Relaxed structures from a DFT study of interstitial Ta at the Frank partial of interstitial type in Si (Fd-3m)

They can include metastable forms and reference structures, such as a clean host or a free molecule. Learned potentials proposed many of the starting structures, and made any amorphous part.

The defect in the dipole's cell (Si624Ta, net moment 1 μB), relaxed in r2SCAN:
625
Lattice="20.0514 -20.3168 -0.0005 20.2121 20.3168 -0.0013 0 0 15.3992" pbc="T T T"
Si 25.355 -12.401 0.02
Si 18.641 -9.767 0.018
Si 14.123 -9.151 0.002
Si 20.888 -9.027 0.037
Si 14.138 -6.762 0.041
Si 18.801 9.023 0.037
Si 25.573 9.222 0.008
Si 21.048 9.776 0.014
Si 14.338 12.395 0.022
Si 25.371 -10.061 0.057
Si 27.657 -9.537 0.101
Si 27.657 -7.16 0.118
Si 20.909 -6.68 0.076
Si 29.927 -6.598 0.137
Si 23.184 -6.01 0.096
Si 16.372 -5.895 0.066
Si 23.221 -3.645 0.134
Si 16.387 -3.516 0.116
Si 25.502 -2.985 0.14
Si 11.802 -2.807 0.119
Si 18.665 -2.737 0.126
Si 21.049 2.759 0.122
Si 23.331 3.54 0.118
Si 16.458 3.604 0.136
Si 23.327 5.925 0.063
Si 16.499 5.98 0.097
Si 9.779 6.556 0.13
Si 18.777 6.671 0.075
Si 25.544 6.837 0.062
Si 12.044 7.135 0.117
Si 12.042 9.515 0.101
Si 14.324 10.052 0.058
Si 29.946 -4.214 0.189
Si 18.712 -0.366 0.191
Si 20.985 0.389 0.205
Si 14.171 2.894 0.165
Si 9.759 4.161 0.175
Si 25.485 -0.61 0.269
Si 14.178 0.474 0.278
Si 11.917 -0.293 0.425
Si 27.774 -0.088 0.469
Si 8.297 -1.332 1.473
Si 31.363 1.353 1.498
Si 6.009 -1.131 1.598
Si 33.655 1.152 1.619
Si 33.737 -1.111 1.678
Si 5.949 1.13 1.655
Si 3.838 1.957 1.741
Si 37.805 1.979 1.741
Si 22.083 18.356 1.735
Si 19.74 -19.145 1.756
Si 17.555 -15.996 1.84
Si 6.384 -4.755 1.842
Si 8.504 -3.626 1.84
Si 35.844 -1.944 1.751
Si 31.156 3.662 1.81
Si 33.287 4.783 1.833
Si 22.127 16.015 1.836
Si 19.935 19.161 1.755
Si 24.115 -16.062 1.871
Si 19.75 -15.206 1.857
Si 26.442 -13.256 1.944
Si 13.075 -13.204 1.865
Si 19.75 -12.875 1.898
Si 15.259 -12.231 1.888
Si 21.985 -12.151 1.92
Si 15.271 -9.872 1.925
Si 10.812 -9.561 1.89
Si 17.499 -9.02 1.946
Si 10.857 -7.184 1.887
Si 33.331 -4.739 1.903
Si 35.623 -4.245 1.873
Si 6.361 4.737 1.899
Si 28.844 7.236 1.881
Si 22.195 9.04 1.944
Si 28.888 9.611 1.89
Si 24.416 9.916 1.929
Si 17.706 12.155 1.919
Si 24.427 12.268 1.889
Si 19.939 12.887 1.897
Si 26.612 13.238 1.867
Si 13.254 13.252 1.948
Si 19.935 15.219 1.856
Si 28.742 -10.451 2.03
Si 22.006 -9.817 1.96
Si 24.283 -9.195 1.985
Si 31.007 -7.517 2.047
Si 24.305 -6.835 2.019
Si 17.518 -6.657 1.987
Si 26.587 -6.224 2.045
Si 12.98 -6.025 1.97
Si 19.781 -5.886 2.005
Si 12.97 -3.59 2.034
Si 19.816 -3.52 2.046
Si 15.231 -2.734 2.048
Si 24.507 2.749 2.024
Si 19.892 3.534 2.044
Si 26.76 3.635 1.973
Si 19.918 5.898 2.005
Si 26.727 6.07 1.965
Si 13.112 6.203 2.045
Si 22.178 6.677 1.985
Si 15.391 6.825 2.019
Si 8.695 7.488 2.041
Si 15.413 9.188 1.985
Si 17.687 9.819 1.959
Si 10.959 10.426 2.033
Si 26.62 -3.82 2.075
Si 28.903 -3.199 2.143
Si 22.105 -2.796 2.061
Si 22.144 -0.414 2.117
Si 17.573 0.423 2.123
Si 17.604 2.8 2.063
Si 10.795 3.155 2.134
Si 13.075 3.797 2.081
Si 15.307 -0.339 2.175
Si 24.417 0.35 2.152
Si 10.878 0.719 2.425
Si 28.846 -0.784 2.501
Si 8.825 -0.064 3.335
Si 30.876 0.08 3.374
Si 5.031 -1.918 3.546
Si 32.544 -1.589 3.599
Si 7.15 1.598 3.575
Si 34.643 1.941 3.561
Si 20.751 -18.342 3.686
Si 2.875 -1.153 3.65
Si 36.84 -1.141 3.675
Si 2.838 1.159 3.667
Si 36.798 1.173 3.656
Si 18.926 18.357 3.686
Si 20.826 -16.001 3.778
Si 23.044 -15.265 3.799
Si 16.455 -15.229 3.767
Si 23.076 -12.953 3.842
Si 16.426 -12.907 3.809
Si 18.64 -12.101 3.827
Si 11.955 -10.227 3.815
Si 9.708 -6.531 3.802
Si 5.179 -4.206 3.757
Si 9.728 -4.143 3.788
Si 32.247 -3.877 3.823
Si 7.446 3.881 3.82
Si 29.964 4.174 3.778
Si 34.496 4.233 3.75
Si 29.986 6.566 3.797
Si 32.121 7.725 3.794
Si 25.579 9.198 3.849
Si 27.74 10.264 3.815
Si 21.05 12.117 3.826
Si 27.784 12.627 3.795
Si 23.258 12.936 3.809
Si 16.616 12.958 3.842
Si 16.643 15.273 3.8
Si 23.222 15.255 3.768
Si 18.857 16.015 3.776
Si 25.357 -12.399 3.87
Si 25.372 -10.058 3.907
Si 18.647 -9.761 3.867
Si 14.116 -9.162 3.853
Si 20.896 -9.014 3.887
Si 14.134 -6.77 3.891
Si 20.922 -6.663 3.926
Si 23.202 -5.978 3.945
Si 16.369 -5.899 3.916
Si 27.896 2.837 3.936
Si 23.335 3.527 3.945
Si 23.338 5.913 3.906
Si 16.498 5.979 3.947
Si 18.776 6.671 3.926
Si 25.566 6.806 3.882
Si 18.8 9.022 3.887
Si 21.047 9.776 3.866
Si 14.325 10.052 3.908
Si 14.339 12.395 3.873
Si 27.658 -9.533 3.951
Si 27.656 -7.153 3.967
Si 29.922 -6.58 3.985
Si 29.938 -4.188 4.034
Si 23.246 -3.601 3.985
Si 16.384 -3.519 3.965
Si 25.532 -2.893 4.006
Si 11.801 -2.809 3.969
Si 18.663 -2.74 3.974
Si 18.718 -0.367 4.035
Si 20.997 0.377 4.032
Si 21.052 2.751 3.966
Si 14.17 2.892 4.014
Si 16.458 3.603 3.986
Si 9.76 4.16 4.025
Si 9.779 6.555 3.98
Si 12.045 7.133 3.968
Si 12.043 9.512 3.953
Si 25.525 -0.469 4.117
Si 14.176 0.472 4.127
Si 11.915 -0.294 4.274
Si 27.779 0.313 4.282
Si 8.298 -1.333 5.322
Si 6.01 -1.13 5.447
Si 31.39 1.357 5.355
Si 33.736 -1.113 5.53
Si 5.95 1.13 5.505
Si 33.676 1.15 5.471
Si 19.736 -19.143 5.608
Si 35.844 -1.945 5.601
Si 3.839 1.957 5.592
Si 37.8 1.981 5.593
Si 22.081 18.36 5.586
Si 19.933 19.163 5.608
Si 24.117 -16.061 5.72
Si 17.55 -15.994 5.688
Si 19.747 -15.204 5.706
Si 13.077 -13.204 5.717
Si 19.75 -12.874 5.748
Si 15.261 -12.23 5.738
Si 10.809 -9.568 5.739
Si 10.856 -7.189 5.736
Si 6.384 -4.757 5.69
Si 33.331 -4.735 5.749
Si 35.625 -4.246 5.722
Si 8.504 -3.627 5.689
Si 31.182 3.658 5.686
Si 6.362 4.737 5.748
Si 33.301 4.786 5.69
Si 28.839 7.22 5.732
Si 28.886 9.6 5.737
Si 24.429 12.26 5.734
Si 19.937 12.888 5.746
Si 26.612 13.236 5.714
Si 19.933 15.22 5.705
Si 22.124 16.02 5.685
Si 26.443 -13.256 5.793
Si 21.986 -12.147 5.769
Si 15.272 -9.873 5.774
Si 22.009 -9.813 5.809
Si 24.285 -9.188 5.833
Si 17.5 -9.019 5.795
Si 17.519 -6.657 5.836
Si 12.978 -6.029 5.819
Si 26.718 6.058 5.809
Si 22.184 6.669 5.828
Si 22.198 9.034 5.79
Si 15.413 9.187 5.834
Si 17.686 9.82 5.809
Si 24.421 9.904 5.768
Si 17.705 12.155 5.769
Si 13.254 13.255 5.796
Si 28.743 -10.45 5.879
Si 31.006 -7.51 5.891
Si 24.308 -6.825 5.867
Si 26.589 -6.209 5.892
Si 19.781 -5.884 5.854
Si 26.624 -3.799 5.925
Si 12.969 -3.592 5.883
Si 19.815 -3.52 5.895
Si 22.103 -2.79 5.911
Si 15.23 -2.736 5.897
Si 17.605 2.798 5.911
Si 24.475 2.75 5.886
Si 19.894 3.529 5.889
Si 26.73 3.617 5.864
Si 13.075 3.795 5.931
Si 19.922 5.894 5.851
Si 13.112 6.2 5.895
Si 15.391 6.824 5.869
Si 8.696 7.489 5.89
Si 10.959 10.43 5.88
Si 28.901 -3.156 5.984
Si 22.127 -0.412 5.967
Si 15.308 -0.341 6.022
Si 17.574 0.421 5.966
Si 24.392 0.352 6.012
Si 10.795 3.154 5.984
Si 28.816 -0.709 6.28
Si 10.879 0.718 6.275
Si 8.826 -0.064 7.184
Si 30.856 0.082 7.216
Si 5.032 -1.917 7.394
Si 32.529 -1.586 7.446
Si 7.151 1.598 7.424
Si 34.64 1.941 7.422
Si 20.749 -18.342 7.537
Si 2.876 -1.153 7.501
Si 36.835 -1.141 7.528
Si 2.837 1.159 7.517
Si 36.796 1.172 7.511
Si 18.922 18.357 7.538
Si 20.827 -16 7.625
Si 23.045 -15.264 7.647
Si 16.458 -15.228 7.621
Si 5.179 -4.205 7.604
Si 9.728 -4.143 7.636
Si 29.964 4.174 7.638
Si 34.499 4.233 7.61
Si 32.121 7.725 7.645
Si 27.785 12.626 7.641
Si 23.257 12.939 7.65
Si 23.221 15.257 7.613
Si 18.857 16.015 7.627
Si 23.077 -12.952 7.69
Si 16.426 -12.906 7.659
Si 25.357 -12.398 7.718
Si 18.64 -12.101 7.676
Si 11.954 -10.227 7.666
Si 18.647 -9.76 7.717
Si 14.116 -9.163 7.702
Si 20.896 -9.013 7.737
Si 14.134 -6.77 7.74
Si 9.708 -6.532 7.65
Si 32.251 -3.876 7.672
Si 7.446 3.881 7.67
Si 29.985 6.567 7.651
Si 25.562 6.803 7.729
Si 18.8 9.021 7.735
Si 25.578 9.196 7.693
Si 21.047 9.774 7.711
Si 27.74 10.262 7.661
Si 21.05 12.116 7.673
Si 14.338 12.396 7.721
Si 16.616 12.958 7.692
Si 16.642 15.273 7.65
Si 25.373 -10.056 7.755
Si 27.658 -9.53 7.798
Si 27.655 -7.149 7.812
Si 20.922 -6.663 7.775
Si 29.921 -6.574 7.826
Si 23.201 -5.976 7.795
Si 16.369 -5.899 7.764
Si 23.244 -3.6 7.833
Si 16.383 -3.519 7.815
Si 11.802 -2.809 7.818
Si 18.661 -2.74 7.823
Si 21.043 2.751 7.821
Si 27.885 2.848 7.819
Si 23.322 3.532 7.806
Si 16.46 3.602 7.835
Si 23.333 5.916 7.759
Si 16.499 5.978 7.796
Si 9.78 6.554 7.829
Si 18.777 6.67 7.772
Si 12.045 7.133 7.816
Si 12.043 9.511 7.799
Si 14.325 10.052 7.757
Si 29.941 -4.179 7.863
Si 25.53 -2.892 7.859
Si 18.71 -0.367 7.884
Si 20.982 0.377 7.881
Si 14.172 2.892 7.864
Si 9.76 4.16 7.875
Si 25.511 -0.468 7.97
Si 14.18 0.472 7.976
Si 11.918 -0.294 8.124
Si 27.76 0.324 8.11
Si 8.298 -1.332 9.171
Si 31.362 1.355 9.218
Si 6.011 -1.131 9.297
Si 33.653 1.149 9.324
Si 33.716 -1.113 9.383
Si 5.95 1.129 9.355
Si 3.839 1.957 9.441
Si 37.799 1.98 9.446
Si 22.083 18.356 9.435
Si 19.735 -19.145 9.458
Si 17.557 -15.995 9.537
Si 6.384 -4.754 9.537
Si 8.504 -3.626 9.538
Si 35.829 -1.943 9.452
Si 33.295 4.788 9.545
Si 22.127 16.015 9.535
Si 19.935 19.161 9.457
Si 24.115 -16.062 9.569
Si 19.752 -15.205 9.555
Si 26.442 -13.257 9.642
Si 13.076 -13.202 9.568
Si 19.751 -12.874 9.597
Si 15.261 -12.229 9.588
Si 21.986 -12.148 9.618
Si 15.271 -9.872 9.624
Si 10.81 -9.564 9.589
Si 17.5 -9.019 9.644
Si 10.857 -7.186 9.585
Si 33.331 -4.737 9.601
Si 35.623 -4.246 9.572
Si 31.169 3.662 9.553
Si 6.361 4.736 9.597
Si 28.839 7.228 9.585
Si 22.195 9.039 9.639
Si 28.887 9.606 9.585
Si 24.412 9.922 9.603
Si 17.706 12.154 9.619
Si 24.424 12.273 9.575
Si 19.939 12.887 9.595
Si 26.612 13.239 9.559
Si 13.254 13.253 9.645
Si 19.934 15.218 9.555
Si 28.742 -10.453 9.725
Si 22.008 -9.813 9.658
Si 24.285 -9.191 9.682
Si 31.006 -7.516 9.731
Si 24.306 -6.828 9.716
Si 17.518 -6.657 9.685
Si 26.589 -6.217 9.74
Si 12.98 -6.027 9.669
Si 19.78 -5.885 9.703
Si 12.97 -3.591 9.733
Si 19.813 -3.521 9.744
Si 15.231 -2.735 9.747
Si 24.481 2.747 9.734
Si 19.894 3.533 9.744
Si 26.726 3.634 9.746
Si 19.918 5.897 9.7
Si 26.714 6.071 9.659
Si 13.113 6.202 9.745
Si 22.177 6.675 9.677
Si 15.392 6.824 9.718
Si 8.695 7.487 9.738
Si 15.413 9.187 9.683
Si 17.687 9.819 9.658
Si 10.959 10.426 9.724
Si 26.623 -3.809 9.772
Si 28.91 -3.195 9.826
Si 22.1 -2.793 9.76
Si 22.119 -0.413 9.81
Si 17.577 0.423 9.82
Si 17.605 2.799 9.764
Si 10.796 3.154 9.834
Si 13.076 3.796 9.78
Si 15.309 -0.34 9.875
Si 24.377 0.35 9.862
Si 28.859 -0.746 10.052
Si 10.88 0.718 10.124
Si 8.826 -0.065 11.034
Si 30.847 0.089 11.1
Si 5.033 -1.92 11.244
Si 32.516 -1.587 11.305
Si 2.877 -1.154 11.35
Si 7.152 1.598 11.274
Si 34.626 1.937 11.274
Si 20.752 -18.343 11.385
Si 36.834 -1.143 11.373
Si 2.839 1.157 11.366
Si 36.786 1.17 11.359
Si 18.922 18.356 11.385
Si 20.826 -16.002 11.476
Si 23.044 -15.266 11.497
Si 16.464 -15.229 11.467
Si 23.075 -12.954 11.54
Si 16.428 -12.907 11.508
Si 18.64 -12.103 11.525
Si 11.959 -10.214 11.516
Si 9.71 -6.525 11.499
Si 5.181 -4.208 11.455
Si 9.729 -4.138 11.486
Si 32.25 -3.881 11.524
Si 7.446 3.881 11.519
Si 29.963 4.217 11.508
Si 34.509 4.232 11.454
Si 29.995 6.597 11.505
Si 25.536 6.858 11.546
Si 32.128 7.742 11.497
Si 25.57 9.237 11.528
Si 27.741 10.278 11.505
Si 21.051 12.117 11.524
Si 27.785 12.638 11.488
Si 23.261 12.932 11.504
Si 16.616 12.958 11.541
Si 16.642 15.272 11.5
Si 23.223 15.252 11.465
Si 18.857 16.014 11.476
Si 25.355 -12.402 11.567
Si 25.371 -10.061 11.604
Si 18.644 -9.764 11.566
Si 27.657 -9.54 11.646
Si 14.119 -9.156 11.552
Si 20.892 -9.02 11.586
Si 14.136 -6.765 11.591
Si 20.914 -6.672 11.625
Si 23.191 -5.995 11.645
Si 16.371 -5.896 11.614
Si 23.339 3.534 11.647
Si 23.329 5.922 11.606
Si 16.499 5.98 11.646
Si 18.777 6.671 11.624
Si 18.801 9.022 11.586
Si 12.042 9.514 11.649
Si 21.047 9.776 11.563
Si 14.325 10.051 11.606
Si 14.338 12.395 11.57
Si 27.656 -7.164 11.658
Si 29.924 -6.597 11.668
Si 29.946 -4.214 11.712
Si 23.231 -3.623 11.681
Si 16.385 -3.517 11.665
Si 25.512 -2.945 11.716
Si 11.802 -2.807 11.668
Si 18.664 -2.738 11.673
Si 18.716 -0.367 11.739
Si 20.992 0.385 11.729
Si 21.053 2.757 11.674
Si 14.171 2.893 11.715
Si 27.901 2.945 11.694
Si 16.458 3.604 11.686
Si 9.759 4.161 11.724
Si 9.779 6.556 11.679
Si 12.045 7.135 11.666
Si 25.446 -0.551 11.798
Si 14.179 0.473 11.827
Si 27.789 0.071 11.908
Si 11.917 -0.293 11.974
Si 8.298 -1.333 13.022
Si 6.011 -1.131 13.147
Si 31.348 1.353 13.095
Si 33.724 -1.116 13.231
Si 5.951 1.129 13.204
Si 33.642 1.147 13.18
Si 19.736 -19.146 13.305
Si 35.835 -1.945 13.299
Si 3.84 1.956 13.291
Si 37.799 1.978 13.291
Si 22.083 18.355 13.284
Si 19.935 19.161 13.304
Si 24.116 -16.062 13.42
Si 17.554 -15.997 13.389
Si 19.749 -15.208 13.406
Si 13.085 -13.196 13.415
Si 19.748 -12.877 13.447
Si 15.266 -12.226 13.437
Si 10.814 -9.546 13.438
Si 10.859 -7.174 13.435
Si 6.385 -4.757 13.39
Si 35.624 -4.247 13.422
Si 8.505 -3.627 13.389
Si 31.202 3.67 13.387
Si 6.361 4.737 13.447
Si 33.315 4.793 13.385
Si 28.846 7.28 13.431
Si 28.888 9.642 13.434
Si 24.429 12.263 13.434
Si 19.939 12.887 13.446
Si 26.614 13.236 13.413
Si 19.934 15.218 13.405
Si 22.127 16.015 13.385
Si 26.442 -13.256 13.493
Si 21.983 -12.154 13.468
Si 15.275 -9.868 13.473
Si 22.003 -9.821 13.508
Si 24.28 -9.202 13.532
Si 17.503 -9.016 13.494
Si 17.521 -6.653 13.535
Si 12.982 -6.02 13.519
Si 33.331 -4.74 13.452
Si 26.697 3.868 13.512
Si 26.674 6.231 13.494
Si 22.181 6.675 13.53
Si 22.197 9.039 13.491
Si 15.412 9.188 13.534
Si 17.687 9.82 13.508
Si 24.42 9.909 13.468
Si 17.706 12.155 13.469
Si 13.254 13.251 13.495
Si 28.742 -10.452 13.577
Si 31.006 -7.514 13.587
Si 24.299 -6.844 13.566
Si 26.585 -6.247 13.587
Si 19.784 -5.882 13.554
Si 26.62 -3.853 13.617
Si 12.971 -3.587 13.583
Si 19.818 -3.513 13.595
Si 22.113 -2.792 13.613
Si 15.232 -2.732 13.597
Si 17.605 2.8 13.613
Si 24.509 2.82 13.595
Si 19.894 3.533 13.592
Si 13.075 3.797 13.63
Si 19.92 5.897 13.552
Si 13.112 6.203 13.595
Si 15.391 6.825 13.568
Si 8.695 7.488 13.589
Si 10.959 10.428 13.578
Si 28.912 -3.271 13.68
Si 22.107 -0.398 13.682
Si 15.31 -0.338 13.724
Si 24.386 0.32 13.706
Si 17.577 0.424 13.671
Si 10.795 3.155 13.684
Ta 26.868 1.147 13.848
Si 28.873 -0.915 14.017
Si 10.879 0.719 13.975
Si 8.826 -0.065 14.884
Si 30.838 0.045 14.944
Si 5.032 -1.92 15.094
Si 7.151 1.598 15.124
Si 34.64 1.938 15.116
Si 20.751 -18.343 15.233
Si 32.536 -1.595 15.156
Si 2.877 -1.154 15.199
Si 36.837 -1.143 15.221
Si 2.839 1.157 15.215
Si 36.796 1.17 15.208
Si 18.924 18.356 15.234
Si 20.826 -16.002 15.327
Si 23.044 -15.266 15.347
Si 16.46 -15.23 15.32
Si 5.18 -4.208 15.306
Si 9.729 -4.139 15.338
Si 34.504 4.231 15.307
Si 29.972 4.264 15.294
Si 30.01 6.627 15.34
Si 32.137 7.756 15.339
Si 27.785 12.634 15.345
Si 23.223 15.252 15.316
Si 18.858 16.014 15.326
Si 23.075 -12.954 15.391
Si 16.425 -12.909 15.359
Si 18.637 -12.106 15.376
Si 11.964 -10.205 15.363
Si 9.71 -6.527 15.352
Si 32.25 -3.885 15.375
Si 27.907 3.051 15.377
Si 7.445 3.881 15.369
Si 27.741 10.274 15.368
Si 21.051 12.117 15.374
Si 23.261 12.932 15.356
Si 16.615 12.959 15.392
Si 16.643 15.273 15.35
